Relaxed structures from a DFT study of Cu on B's site in free-standing monolayer h-BN

They can include metastable forms and reference structures, such as a clean host or a free molecule. Learned potentials proposed many of the starting structures, and made any amorphous part.

A slab (B80CuN81, net moment 2 μB), relaxed in HSE06:
162
Lattice="22.4557 0 0 -11.2278 19.4472 0 0 0 16" pbc="T T F"
Cu -0.002 0.001 7.075
N -0.002 1.659 7.8
N -9.794 18.619 7.799
N 9.791 18.619 7.801
N 2.501 1.445 8.222
N 19.952 1.446 8.229
B -1.267 2.214 8.159
B 1.264 2.214 8.155
N 11.227 16.558 8.224
B -9.945 17.245 8.156
B 9.942 17.246 8.156
B -8.68 19.437 8.155
B 8.677 19.437 8.159
N -1.26 3.631 8.443
N 1.257 3.631 8.438
N -8.715 16.543 8.44
N 8.712 16.543 8.438
N -7.456 18.723 8.438
N 7.454 18.723 8.442
B 3.74 2.16 8.456
B 18.714 2.16 8.468
B -0.001 4.338 8.512
B 11.227 15.128 8.46
B -7.473 17.279 8.512
B 7.47 17.279 8.511
B 5.004 0.001 8.576
B 17.45 0.001 8.583
N 4.99 1.442 8.567
N 17.464 1.442 8.579
N 3.743 3.602 8.566
N 18.711 3.602 8.58
B -2.503 4.335 8.585
B 2.501 4.335 8.575
N 9.98 14.405 8.57
N 12.474 14.405 8.572
B -8.727 15.114 8.581
B 8.724 15.113 8.577
B 6.235 2.162 8.682
B 16.219 2.161 8.696
N 6.237 3.602 8.713
N 16.218 3.602 8.731
B 4.988 4.321 8.681
B 17.466 4.32 8.698
N -2.499 5.769 8.717
N -0.001 5.769 8.678
N 2.497 5.769 8.706
B -1.25 6.486 8.744
B 1.248 6.487 8.738
N 11.227 12.245 8.72
B 9.98 12.967 8.686
B 12.473 12.967 8.689
N -7.483 14.4 8.714
N 7.48 14.4 8.707
B -6.237 15.124 8.743
B 6.234 15.123 8.738
N -6.233 16.564 8.678
N 6.231 16.563 8.676
B -4.988 17.286 8.74
B 4.985 17.286 8.74
N -4.984 18.727 8.708
N 4.982 18.727 8.713
B 7.487 0.001 8.769
B 14.966 0.001 8.776
N 7.483 1.442 8.757
N 9.979 1.442 8.841
N 12.475 1.442 8.846
N 14.971 1.442 8.768
B 8.73 2.162 8.806
B 11.227 2.162 8.848
B 13.723 2.161 8.815
N 8.731 3.602 8.81
N 11.227 3.602 8.847
N 13.723 3.602 8.822
B 7.483 4.322 8.78
B 9.979 4.322 8.836
B 12.475 4.322 8.843
B 14.971 4.321 8.796
N 4.989 5.761 8.755
N 7.484 5.762 8.808
N 9.979 5.763 8.843
N 14.97 5.762 8.825
N 17.465 5.761 8.773
B -3.746 6.485 8.782
B 3.744 6.486 8.768
B 6.236 6.482 8.803
B 8.731 6.483 8.834
B 11.227 6.483 8.85
B 13.722 6.483 8.846
B 16.218 6.482 8.821
N -3.745 7.924 8.844
N -1.249 7.925 8.83
N 1.247 7.925 8.825
N 3.743 7.924 8.832
N 6.237 7.923 8.838
N 8.732 7.923 8.841
N 11.227 7.924 8.846
B 4.99 8.644 8.85
B 7.485 8.644 8.842
B 9.979 8.644 8.836
B 12.474 8.644 8.842
N 7.485 10.085 8.839
N 9.98 10.085 8.813
N 12.474 10.085 8.818
B 8.733 10.806 8.806
B 11.227 10.806 8.787
B 13.721 10.806 8.815
N -6.239 12.244 8.842
N 6.236 12.244 8.833
N 8.733 12.246 8.759
N 13.72 12.246 8.766
B -7.485 12.963 8.777
B 7.483 12.962 8.769
N -4.991 14.405 8.829
N 4.988 14.405 8.824
N -3.743 16.567 8.826
N 3.74 16.566 8.825
N -2.495 18.728 8.834
N 2.493 18.728 8.837
B 9.98 0.001 8.852
B 12.474 0.001 8.855
N 12.475 5.763 8.85
N 13.722 7.923 8.853
N 16.217 7.923 8.854
B -4.992 8.644 8.863
B -2.497 8.644 8.86
B -0.001 8.644 8.854
B 2.495 8.644 8.853
B 14.969 8.644 8.856
N -4.992 10.084 8.882
N -2.496 10.084 8.898
N -0.001 10.084 8.9
N 2.494 10.084 8.892
N 4.99 10.084 8.871
N 14.968 10.085 8.851
B -6.239 10.804 8.861
B -3.744 10.804 8.895
B -1.249 10.804 8.91
B 1.247 10.804 8.907
B 3.742 10.804 8.888
B 6.237 10.804 8.85
N -3.744 12.245 8.898
N -1.249 12.245 8.924
N 1.247 12.245 8.922
N 3.742 12.245 8.891
B -4.991 12.965 8.859
B -2.497 12.965 8.91
B -0.001 12.965 8.925
B 2.494 12.965 8.906
B 4.989 12.965 8.852
N -2.496 14.406 8.899
N -0.001 14.406 8.921
N 2.494 14.406 8.896
B -3.744 15.126 8.854
B -1.249 15.127 8.907
B 1.246 15.126 8.906
B 3.741 15.126 8.851
N -1.249 16.567 8.892
N 1.246 16.567 8.891
B -2.496 17.287 8.853
B -0.001 17.288 8.888
B 2.493 17.287 8.854
N -0.001 18.728 8.873

A slab (B80CuN81, charge -1, net moment 1 μB), relaxed in HSE06:
162
Lattice="22.4557 0 0 -11.2278 19.4472 0 0 0 16" pbc="T T F"
Cu 0.037 0.032 6.99
N -0.047 1.815 7.399
N -9.74 18.52 7.509
N 9.842 18.634 7.752
B -1.257 2.281 7.932
B 1.209 2.254 7.878
B -8.695 19.386 7.91
N 2.468 1.435 7.955
B -9.905 17.216 7.986
B 9.963 17.264 8.05
B 8.717 19.441 8.027
N 19.958 1.471 8.052
N 11.245 16.536 8.096
B 3.697 2.14 8.255
N -7.46 18.712 8.332
N 7.469 18.731 8.335
N 4.971 1.435 8.399
B 18.734 2.163 8.352
N 1.248 3.641 8.356
N 3.727 3.592 8.418
N -1.268 3.657 8.417
B 11.236 15.132 8.387
N -8.699 16.518 8.412
N 8.725 16.543 8.355
B 7.492 17.289 8.423
B 17.469 0.002 8.472
N 17.471 1.446 8.471
B 6.212 2.151 8.524
N 18.712 3.609 8.534
B -0.005 4.342 8.498
B 2.486 4.328 8.498
B 4.969 4.306 8.545
N 9.985 14.4 8.51
B 8.734 15.122 8.504
B -7.476 17.274 8.471
B -6.241 19.438 8.461
N 7.472 1.437 8.62
B 16.231 2.159 8.6
N 6.226 3.595 8.555
B -2.5 4.341 8.595
B 7.471 4.313 8.635
B 9.984 12.971 8.639
N 7.485 14.401 8.643
N 12.48 14.395 8.553
B -8.72 15.108 8.589
N 6.241 16.567 8.596
N -4.99 18.724 8.636
N 4.99 18.728 8.61
B 14.976 0 8.671
N 9.974 1.439 8.716
N 12.474 1.439 8.73
N 14.974 1.441 8.662
B 8.719 2.155 8.667
B 11.224 2.157 8.723
B 13.727 2.158 8.707
N 8.724 3.597 8.665
N 11.223 3.598 8.722
N 13.722 3.599 8.725
N 16.219 3.602 8.662
B 9.972 4.316 8.707
B 12.473 4.317 8.741
B 14.974 4.318 8.729
B 17.473 4.318 8.668
N -0.001 5.774 8.737
N 2.494 5.766 8.694
N 4.981 5.753 8.661
N 7.478 5.756 8.684
N 9.975 5.758 8.729
B 3.737 6.478 8.728
B 6.227 6.473 8.705
B 8.725 6.476 8.724
N 8.734 12.244 8.707
N 11.228 12.24 8.694
B 7.487 12.967 8.714
B 12.476 12.968 8.687
B 6.244 15.13 8.672
N -6.23 16.559 8.687
B -4.992 17.285 8.72
B 4.998 17.289 8.654
N 2.496 18.727 8.741
B -3.75 19.444 8.672
B 9.977 -0.002 8.753
B 12.477 -0.001 8.753
N -2.501 5.774 8.795
N 12.472 5.759 8.77
N 14.969 5.759 8.793
N 17.465 5.761 8.798
B -1.248 6.484 8.831
B 1.246 6.482 8.779
B 11.224 6.478 8.763
B 13.722 6.478 8.804
B 16.22 6.478 8.835
N 3.742 7.921 8.819
N 6.233 7.917 8.766
N 8.728 7.918 8.755
N 11.225 7.919 8.783
N 13.721 7.919 8.841
B 4.987 8.64 8.811
B 7.48 8.639 8.769
B 9.976 8.64 8.769
B 12.473 8.641 8.814
N 4.99 10.082 8.843
N 7.484 10.081 8.78
N 9.978 10.08 8.762
N 12.474 10.08 8.809
B 6.238 10.804 8.805
B 8.732 10.805 8.752
B 11.227 10.805 8.758
B 13.721 10.804 8.841
N 6.238 12.244 8.787
N 13.723 12.241 8.801
B -7.483 12.96 8.837
B 4.994 12.968 8.816
N -7.477 14.392 8.769
N 4.994 14.407 8.774
B -6.237 15.124 8.789
B 3.748 15.129 8.803
N -3.741 16.566 8.827
N 1.25 16.568 8.843
N 3.747 16.568 8.756
B -2.497 17.287 8.82
B 0.002 17.287 8.835
B 2.5 17.288 8.781
N -2.497 18.726 8.756
N 0 18.727 8.786
B -3.744 6.484 8.851
N -3.745 7.925 8.943
N -1.247 7.926 8.94
N 1.249 7.925 8.89
N 16.217 7.92 8.902
B -4.991 8.642 8.946
B 0.002 8.642 8.944
B 2.495 8.641 8.882
B 14.969 8.64 8.885
N 2.497 10.085 8.923
N 14.969 10.081 8.902
B -6.238 10.802 8.94
B 3.744 10.805 8.885
N -6.236 12.24 8.925
N 3.745 12.246 8.88
B -4.99 12.966 8.944
B 2.499 12.967 8.908
N -4.987 14.404 8.896
N -2.493 14.407 8.948
N 0.003 14.408 8.938
N 2.499 14.408 8.877
B -3.743 15.127 8.894
B -1.246 15.128 8.922
B 1.251 15.128 8.888
N -1.246 16.567 8.869
B -2.495 8.642 8.971
N -4.99 10.083 8.978
N -2.494 10.085 9.01
N 0.002 10.085 8.987
B -3.742 10.804 8.999
B -1.246 10.804 9.005
B 1.25 10.805 8.96
N -3.741 12.245 8.993
N -1.245 12.247 9.002
N 1.251 12.247 8.959
B -2.494 12.967 8.986
B 0.003 12.967 8.97

A slab (B80CuN81, charge -1, net moment 1 μB), relaxed in HSE06:
162
Lattice="22.4557 0 0 -11.2278 19.4472 0 0 0 16" pbc="T T F"
Cu 11.199 19.438 6.998
N 9.638 18.522 7.354
N 0.044 1.675 7.668
N -9.778 18.653 7.699
B 9.87 17.241 7.887
B 8.645 19.371 7.882
N 19.957 1.417 7.995
B -1.231 2.196 7.984
N 11.203 16.569 8.003
B -9.95 17.282 7.994
N 2.523 1.46 8.148
B 1.269 2.226 8.063
B -8.676 19.437 8.068
B 18.739 2.132 8.295
N -1.253 3.62 8.348
B 11.215 15.157 8.302
N -8.722 16.552 8.338
B 3.739 2.16 8.434
N 1.269 3.64 8.423
N 18.719 3.587 8.429
N 12.466 14.415 8.431
N 8.692 16.53 8.387
N -7.446 18.728 8.406
N 7.437 18.708 8.381
N 17.469 1.433 8.466
B -2.491 4.318 8.47
B 0.003 4.325 8.474
N 9.974 14.409 8.477
B -8.735 15.13 8.461
B -7.484 17.288 8.456
B 7.464 17.273 8.498
B 6.228 19.436 8.542
B 5.001 0 8.571
N 4.998 1.445 8.57
B 16.233 2.151 8.599
N 3.75 3.607 8.581
N 16.223 3.595 8.599
B 2.502 4.334 8.592
B 17.48 4.305 8.553
N -2.496 5.761 8.626
N 17.47 5.754 8.632
N 11.225 12.25 8.609
N 13.718 12.251 8.63
B 9.979 12.98 8.612
B 12.468 12.983 8.557
N -7.487 14.405 8.611
B 8.718 15.119 8.552
N -6.237 16.565 8.642
N 14.977 1.438 8.726
B 6.234 2.16 8.7
N 6.241 3.603 8.738
N 13.728 3.599 8.739
B 4.988 4.319 8.711
B 14.98 4.315 8.676
N 0 5.765 8.668
N 2.5 5.772 8.75
N 14.974 5.759 8.688
B -3.739 6.476 8.668
B -1.247 6.477 8.701
B 13.728 6.481 8.722
B 16.225 6.475 8.677
N -3.743 7.92 8.744
N 13.725 7.923 8.718
N 16.22 7.92 8.711
B -4.989 8.641 8.744
B 12.477 8.647 8.725
B 14.973 8.644 8.713
N 12.475 10.087 8.693
N 14.969 10.086 8.71
B -6.239 10.806 8.74
B 11.227 10.814 8.686
B 13.721 10.813 8.678
N -6.24 12.245 8.735
N 8.734 12.249 8.743
B -7.489 12.97 8.659
B -6.243 15.129 8.68
N 6.225 16.558 8.743
B -4.995 17.287 8.735
N -4.981 18.727 8.72
N 4.981 18.723 8.744
B 7.486 -0.001 8.794
N 7.487 1.441 8.783
N 12.48 1.44 8.841
B 8.732 2.16 8.823
B 11.232 2.16 8.841
B 13.732 2.157 8.771
N 8.736 3.602 8.817
N 11.232 3.601 8.813
B 7.485 4.321 8.798
B 9.983 4.321 8.816
B 12.481 4.32 8.771
N 4.992 5.763 8.803
N 7.488 5.764 8.827
N 9.984 5.763 8.808
N 12.479 5.762 8.755
B 1.246 6.479 8.765
B 3.743 6.484 8.822
B 6.237 6.482 8.841
B 8.734 6.484 8.824
B 11.231 6.484 8.777
N -1.249 7.921 8.804
N 8.735 7.925 8.827
N 11.23 7.925 8.761
B -2.496 8.639 8.804
B 9.982 8.648 8.783
N -4.992 10.083 8.775
N 9.981 10.088 8.753
B -3.745 10.803 8.828
B 8.735 10.812 8.789
N -3.746 12.244 8.849
B -4.995 12.967 8.79
B 7.484 12.966 8.807
N -4.993 14.405 8.783
N 7.477 14.398 8.757
B -3.748 15.126 8.846
B 6.235 15.124 8.817
N -3.745 16.565 8.837
B 4.988 17.285 8.81
B 3.744 19.445 8.79
B 9.98 0 8.886
B 12.477 -0.001 8.885
N 9.983 1.441 8.859
N 1.246 7.922 8.867
N 3.744 7.925 8.899
N 6.24 7.924 8.883
B -0.003 8.639 8.87
B 2.493 8.64 8.915
B 4.99 8.643 8.913
B 7.487 8.646 8.861
N -2.498 10.082 8.857
N -0.003 10.081 8.93
N 4.99 10.084 8.946
N 7.487 10.087 8.863
B -1.251 10.801 8.913
B 6.238 10.805 8.908
N -1.252 12.243 8.944
N 6.236 12.243 8.905
B -2.5 12.964 8.904
B 4.99 12.965 8.948
N -2.499 14.404 8.912
N 4.986 14.402 8.931
N -1.251 16.565 8.942
N 3.738 16.564 8.923
B -2.499 17.286 8.886
B -0.002 17.286 8.95
B 2.495 17.286 8.933
N -2.493 18.727 8.869
N 0 18.727 8.92
N 2.494 18.726 8.885
N 2.493 10.082 8.967
B 1.244 10.801 8.969
B 3.741 10.802 8.972
N 1.244 12.242 8.998
N 3.74 12.243 8.991
B -0.004 12.963 8.981
B 2.493 12.963 9.002
N -0.004 14.404 8.989
N 2.492 14.404 9.001
B -1.252 15.125 8.951
B 1.245 15.125 8.993
B 3.742 15.125 8.957
N 1.245 16.565 8.974

A slab (B80CuN81, net moment 2 μB), relaxed in rev-vdW-DF2:
162
Lattice="22.5838 0 0 -11.2919 19.5581 0 0 0 16" pbc="T T F"
Cu -0.001 0 7.086
N 0 1.672 7.821
N -9.844 18.722 7.82
N 9.844 18.722 7.822
B -1.272 2.224 8.183
B 1.272 2.224 8.182
B -10.002 17.345 8.182
B 10.002 17.345 8.183
B -8.73 19.547 8.181
B 8.73 19.548 8.184
N 2.516 1.453 8.254
N 20.068 1.453 8.256
N 11.292 16.653 8.255
B 3.762 2.172 8.484
B 18.822 2.172 8.485
N -1.265 3.65 8.465
N 1.265 3.65 8.465
B 0 4.362 8.535
B 11.292 15.214 8.484
N -8.763 16.637 8.464
N 8.763 16.637 8.466
B -7.514 17.377 8.533
B 7.514 17.377 8.536
N -7.498 18.829 8.464
N 7.498 18.829 8.466
B 5.033 0.001 8.598
B 17.551 0.001 8.6
N 5.019 1.45 8.59
N 17.564 1.45 8.592
N 3.765 3.622 8.59
N 18.818 3.622 8.592
B -2.517 4.359 8.599
B 2.517 4.359 8.598
N 10.038 14.486 8.591
N 12.546 14.486 8.59
B -8.776 15.199 8.598
B 8.776 15.199 8.599
B 6.271 2.173 8.698
B 16.312 2.173 8.7
N 6.273 3.622 8.726
N 16.311 3.622 8.728
B 5.018 4.345 8.698
B 17.566 4.345 8.699
N -2.512 5.801 8.724
N 0 5.802 8.695
N 2.512 5.801 8.724
N 11.292 12.314 8.726
B 10.038 13.04 8.699
B 12.545 13.04 8.698
N -7.524 14.482 8.722
N 7.524 14.482 8.725
N -6.268 16.657 8.694
N 6.268 16.657 8.697
N -5.012 18.833 8.723
N 5.012 18.833 8.725
B 7.531 0.001 8.778
B 15.052 0.001 8.78
N 7.527 1.449 8.766
N 10.037 1.449 8.838
N 12.547 1.449 8.839
N 15.057 1.449 8.768
B 8.781 2.173 8.807
B 11.292 2.174 8.84
B 13.802 2.173 8.808
N 8.782 3.622 8.809
N 11.292 3.622 8.835
N 13.802 3.622 8.81
B 7.527 4.346 8.785
B 10.037 4.346 8.828
B 12.547 4.346 8.829
B 15.057 4.346 8.785
N 5.019 5.794 8.767
N 7.528 5.794 8.809
N 10.037 5.795 8.832
N 12.547 5.795 8.833
N 15.056 5.794 8.809
N 17.565 5.794 8.767
B -3.766 6.522 8.779
B -1.256 6.523 8.752
B 1.256 6.523 8.752
B 3.766 6.522 8.779
B 6.273 6.518 8.807
B 8.782 6.519 8.828
B 11.292 6.519 8.835
B 13.801 6.519 8.828
B 16.311 6.518 8.807
N -3.765 7.969 8.836
N -1.255 7.969 8.83
N 1.255 7.969 8.83
N 3.765 7.969 8.836
N 6.274 7.967 8.838
N 8.783 7.968 8.835
N 11.292 7.968 8.832
N 13.801 7.968 8.835
N 16.31 7.967 8.837
B -5.02 8.693 8.849
B 7.528 8.692 8.84
B 10.037 8.693 8.828
B 12.546 8.693 8.828
B 15.055 8.692 8.839
N 7.529 10.141 8.838
N 10.038 10.142 8.809
N 12.546 10.142 8.808
N 15.055 10.141 8.837
B -6.274 10.865 8.849
B 8.783 10.866 8.808
B 11.292 10.866 8.784
B 13.8 10.866 8.806
N -6.273 12.313 8.835
N 6.273 12.313 8.837
N 8.784 12.315 8.767
N 13.8 12.315 8.766
B -7.527 13.035 8.778
B 7.527 13.035 8.78
N -5.018 14.486 8.829
N 5.018 14.486 8.831
B -6.271 15.209 8.751
B 6.271 15.209 8.754
N -3.763 16.66 8.829
N 3.763 16.66 8.832
B -5.015 17.384 8.751
B 5.015 17.384 8.754
N -2.508 18.834 8.836
N 2.508 18.834 8.837
B 10.038 0.001 8.85
B 12.546 0.001 8.851
B -2.51 8.693 8.853
B 0 8.693 8.853
B 2.51 8.693 8.854
B 5.02 8.693 8.851
N -5.019 10.141 8.867
N -2.51 10.141 8.886
N 0 10.141 8.892
N 2.51 10.141 8.888
N 5.019 10.141 8.869
B -3.764 10.865 8.882
B -1.255 10.866 8.899
B 1.255 10.866 8.9
B 3.764 10.865 8.884
B 6.274 10.865 8.851
N -3.764 12.314 8.886
N -1.255 12.314 8.912
N 1.255 12.314 8.913
N 3.764 12.314 8.888
B -5.019 13.038 8.852
B -2.509 13.039 8.899
B 0 13.039 8.914
B 2.509 13.039 8.901
B 5.019 13.038 8.855
N -2.509 14.487 8.892
N 0 14.488 8.912
N 2.509 14.487 8.894
B -3.763 15.212 8.852
B -1.255 15.212 8.899
B 1.255 15.212 8.9
B 3.763 15.212 8.855
N -1.254 16.661 8.887
N 1.254 16.661 8.888
B -2.508 17.385 8.853
B 0 17.386 8.884
B 2.508 17.385 8.855
N 0 18.834 8.869

A slab (B80CuN81, charge -1, net moment 1 μB), relaxed in rev-vdW-DF2:
162
Lattice="22.5838 0 0 -11.2919 19.5581 0 0 0 16" pbc="T T F"
Cu 22.54 0.027 6.977
N 9.772 18.613 7.449
N 0.061 1.789 7.455
N -9.906 18.759 7.794
B -1.216 2.246 7.888
B 8.738 19.489 7.885
N 20.099 1.435 7.95
B 1.274 2.286 7.962
B 9.948 17.312 7.953
B 12.549 17.37 8.047
B 2.525 0.006 8.053
N 2.52 1.485 8.088
N 11.266 16.635 8.077
B 18.863 2.148 8.248
N -1.252 3.656 8.331
N -8.781 16.644 8.329
N -7.512 18.841 8.336
N 7.499 18.815 8.33
N 17.583 1.441 8.401
B 3.75 2.18 8.379
N 18.835 3.61 8.397
N 1.277 3.681 8.413
B 11.279 15.221 8.362
N 8.743 16.612 8.404
B -7.538 17.391 8.409
B 5.015 0.004 8.485
N 5.016 1.457 8.498
B 16.335 2.162 8.532
B -2.499 4.35 8.466
B 17.586 4.33 8.525
B 0.006 4.367 8.478
N 10.029 14.478 8.534
N 12.539 14.485 8.476
B 13.796 15.212 8.468
B 7.513 17.37 8.474
B 6.276 19.547 8.47
N 15.069 1.445 8.645
B 6.263 2.174 8.633
N 3.768 3.634 8.552
N 16.322 3.615 8.551
B 15.07 4.338 8.637
B 2.516 4.369 8.596
N -2.507 5.798 8.65
N 17.574 5.786 8.63
B 12.541 13.047 8.605
N -7.531 14.486 8.605
B -6.282 15.218 8.647
B 8.766 15.194 8.583
N -6.279 16.664 8.582
N -5.019 18.837 8.625
B 7.522 0.001 8.703
N 7.525 1.45 8.7
B 13.815 2.168 8.698
N 6.274 3.624 8.694
N 13.81 3.618 8.685
B 5.014 4.346 8.69
B 12.555 4.341 8.731
N 0.001 5.808 8.704
N 12.552 5.791 8.741
N 15.063 5.789 8.674
B -3.758 6.515 8.688
B -1.254 6.521 8.74
B 13.809 6.514 8.719
B 16.322 6.51 8.679
N 13.805 7.964 8.737
N 16.315 7.963 8.733
B 15.06 8.69 8.739
N 12.548 10.14 8.737
N 15.056 10.14 8.744
B 11.292 10.868 8.738
B 13.801 10.869 8.717
N 11.29 12.312 8.667
N 13.798 12.315 8.667
B -7.532 13.043 8.674
B 10.035 13.043 8.668
N 6.263 16.653 8.704
B -5.029 17.389 8.658
B 5.018 17.384 8.748
N 5.017 18.83 8.66
B 3.771 19.555 8.705
B 10.035 0 8.802
B 12.55 -0.001 8.803
N 10.038 1.449 8.779
N 12.553 1.448 8.761
B 8.779 2.172 8.751
B 11.297 2.17 8.769
N 8.784 3.621 8.767
N 11.297 3.62 8.761
B 7.526 4.344 8.764
B 10.04 4.343 8.778
N 2.515 5.811 8.785
N 5.02 5.797 8.813
N 7.53 5.794 8.821
N 10.041 5.793 8.796
B 1.254 6.523 8.81
B 8.784 6.517 8.828
B 11.297 6.516 8.777
N -3.763 7.967 8.778
N 11.295 7.966 8.784
B -5.016 8.69 8.774
B -2.511 8.692 8.846
B 10.04 8.692 8.817
B 12.55 8.691 8.755
N -5.02 10.141 8.807
N 10.038 10.14 8.802
B -6.274 10.867 8.768
B 8.784 10.867 8.84
N -6.276 12.316 8.751
N 8.781 12.312 8.795
B -5.024 13.044 8.791
B 7.524 13.035 8.843
N -5.025 14.491 8.757
N 7.517 14.474 8.775
B -3.772 15.217 8.807
B 6.27 15.21 8.807
N -3.771 16.664 8.769
B -2.517 17.387 8.813
N -2.512 18.836 8.781
N 0 18.835 8.839
N 2.511 18.834 8.802
B 3.765 6.524 8.854
B 6.272 6.517 8.855
N -1.257 7.971 8.854
N 1.253 7.973 8.922
N 3.765 7.973 8.946
N 6.274 7.968 8.918
N 8.785 7.967 8.855
B -0.003 8.693 8.923
B 7.529 8.692 8.899
N -2.513 10.143 8.897
N 7.529 10.14 8.91
B -3.767 10.868 8.858
N -3.769 12.318 8.862
N 6.27 12.311 8.939
B -2.516 13.043 8.909
N -2.516 14.491 8.89
N 5.014 14.487 8.923
B -1.261 15.215 8.919
B 3.762 15.214 8.931
N -1.26 16.664 8.884
N 1.251 16.663 8.919
N 3.761 16.661 8.866
B -0.003 17.387 8.884
B 2.51 17.386 8.867
B 2.507 8.693 8.968
B 5.019 8.693 8.957
N -0.004 10.144 8.978
N 2.506 10.144 9.017
N 5.018 10.142 8.992
B -1.259 10.867 8.951
B 1.251 10.867 9.012
B 3.762 10.867 9.015
B 6.273 10.865 8.953
N -1.261 12.318 8.964
N 1.25 12.317 9.023
N 3.761 12.316 9.017
B -0.005 13.042 8.991
B 2.506 13.041 9.015
B 5.017 13.04 8.966
N -0.006 14.491 8.973
N 2.505 14.49 8.987
B 1.251 15.215 8.965
